Relaxed structures from a DFT study of gaseous AsF5; name: arsenic pentafluoride

They can include metastable forms and fragments. An ion may have rearranged or come apart. Learned potentials proposed many of the starting structures.

The neutral form of AsF5 (1 As and 5 F atoms, singlet), relaxed in ωB97X-D3(BJ):
6
pbc="F F F"
As 0 0 0
F 0.153 1.103 -1.262
F 1.671 -0.328 -0.083
F -1.671 0.327 0.083
F -0.333 -1.615 -0.331
F 0.18 0.513 1.592

The cation of AsF5 (1 As and 5 F atoms, charge +1, doublet), relaxed in ωB97X-D3(BJ):
6
pbc="F F F"
As -0.088 -0.302 -0.338
F -0.239 1.206 -0.948
F 1.45 -0.576 0.139
F -1.135 -0.542 0.894
F -0.45 -1.37 -1.522
F 0.462 1.584 1.775

The anion of AsF5 (1 As and 5 F atoms, charge -1, doublet), relaxed in ωB97X-D3(BJ):
6
pbc="F F F"
As -0.033 -0.168 0.213
F 0.177 0.896 -1.133
F 1.733 -0.554 0.211
F -1.806 0.19 0.247
F -0.339 -1.557 -0.905
F 0.267 1.193 1.366
